Relaxed crystal structures

Ni2Ir5Pt2 (P-3m1), relaxed in r2SCAN:
{"group": "P-3m1", "cell": {"a": 2.71, "c": 19.594}, "sites": [["Ir", "1a", 0, 0, 0], ["Ir", "2d", "1/3", "2/3", 0.1131], ["Ir", "2d", "2/3", "1/3", 0.2268], ["Ni", "2c", 0, 0, 0.3316], ["Pt", "2d", "1/3", "2/3", 0.4377]]}

Ni2Ir5Au2 (P-3m1), relaxed in r2SCAN:
{"group": "P-3m1", "cell": {"a": 2.729, "c": 19.895}, "sites": [["Ir", "1a", 0, 0, 0], ["Ir", "2d", "1/3", "2/3", 0.1111], ["Ir", "2d", "2/3", "1/3", 0.2227], ["Ni", "2c", 0, 0, 0.3235], ["Au", "2d", "1/3", "2/3", 0.4334]]}

Ni6Ir15Cu2Au4 (C2/m), relaxed in r2SCAN:
{"group": "C2/m", "cell": {"a": 4.687, "b": 8.126, "c": 19.602, "beta": 89.64}, "sites": [["Ir", "2a", 0, 0, 0], ["Ir", "4g", 0, 0.3335, 0], ["Ir", "4i", 0.3302, 0, 0.1134], ["Ir", "8j", 0.3304, 0.3333, 0.1132], ["Ir", "4i", 0.6614, 0, 0.227], ["Ir", "8j", 0.6602, 0.3329, 0.2272], ["Ni", "4i", -0.0003, 0, 0.3302], ["Ni", "8j", -0.0126, 0.338, 0.3302], ["Cu", "4i", 0.3239, 0, 0.4376], ["Au", "8j", 0.3215, 0.3347, 0.4382]]}

Ni8Ir15Au4 (C2/m), relaxed in r2SCAN:
{"group": "C2/m", "cell": {"a": 4.684, "b": 8.121, "c": 19.556, "beta": 89.66}, "sites": [["Ir", "2a", 0, 0, 0], ["Ir", "4g", 0, 0.3334, 0], ["Ir", "4i", 0.3305, 0, 0.1134], ["Ir", "8j", 0.3306, 0.3333, 0.1136], ["Ir", "4i", 0.6621, 0, 0.2277], ["Ir", "8j", 0.6608, 0.3329, 0.2278], ["Ni", "4i", 0.0034, 0, 0.3315], ["Ni", "8j", -0.0136, 0.3391, 0.3316], ["Ni", "4i", 0.3251, 0, 0.4377], ["Au", "8j", 0.3213, 0.3349, 0.4389]]}

Ni6Ir15Pt4Ga2 (C2/m), relaxed in r2SCAN:
{"group": "C2/m", "cell": {"a": 4.678, "b": 8.122, "c": 19.457, "beta": 89.57}, "sites": [["Ir", "2a", 0, 0, 0], ["Ir", "4g", 0, 0.3339, 0], ["Ir", "4i", 0.3299, 0, 0.1149], ["Ir", "8j", 0.3299, 0.3334, 0.1139], ["Ir", "4i", 0.6598, 0, 0.2284], ["Ir", "8j", 0.6601, 0.3335, 0.2289], ["Ni", "4i", -0.0042, 0, 0.3335], ["Ni", "8j", -0.012, 0.3377, 0.3335], ["Ga", "4i", 0.3153, 0, 0.4384], ["Pt", "8j", 0.3186, 0.3355, 0.44]]}

Ni5Ir10Au3 (P-3m1), relaxed in r2SCAN:
{"group": "P-3m1", "cell": {"a": 5.423, "c": 19.642}, "sites": [["Ir", "1a", 0, 0, 0], ["Ir", "3e", 0.5, 0, 0], ["Ir", "2d", "2/3", "1/3", 0.1129], ["Ir", "6i", 0.1666, 0.8334, 0.1129], ["Ir", "2d", "1/3", "2/3", 0.2266], ["Ir", "6i", 0.8332, 0.1668, 0.2263], ["Ni", "2c", 0, 0, 0.3281], ["Ni", "6i", 0.5058, 0.4942, 0.33], ["Ni", "2d", "2/3", "1/3", 0.4346], ["Au", "6i", 0.1674, 0.8326, 0.4379]]}

Ni5Ir10Au3 (P-3m1), relaxed in r2SCAN:
{"group": "P-3m1", "cell": {"a": 2.709, "c": 39.427}, "sites": [["Au", "1a", 0, 0, 0], ["Au", "2d", "1/3", "2/3", 0.0682], ["Ni", "2d", "2/3", "1/3", 0.1239], ["Ir", "2c", 0, 0, 0.1748], ["Ir", "2d", "1/3", "2/3", 0.2314], ["Ir", "2d", "2/3", "1/3", 0.2876], ["Ni", "2c", 0, 0, 0.3396], ["Ir", "2d", "1/3", "2/3", 0.3916], ["Ir", "2d", "2/3", "1/3", 0.4481], ["Ni", "1b", 0, 0, 0.5]]}

Ni5Ir10Au3 (P4/mmm), relaxed in r2SCAN:
{"group": "P4/mmm", "cell": {"a": 2.716, "c": 33.601}, "sites": [["Au", "1a", 0, 0, 0], ["Au", "2h", 0.5, 0.5, 0.069], ["Ni", "2g", 0, 0, 0.1257], ["Ir", "2h", 0.5, 0.5, 0.1763], ["Ir", "2g", 0, 0, 0.233], ["Ir", "2h", 0.5, 0.5, 0.2896], ["Ni", "2g", 0, 0, 0.341], ["Ir", "2h", 0.5, 0.5, 0.3926], ["Ir", "2g", 0, 0, 0.448], ["Ni", "1d", 0.5, 0.5, 0.5]]}
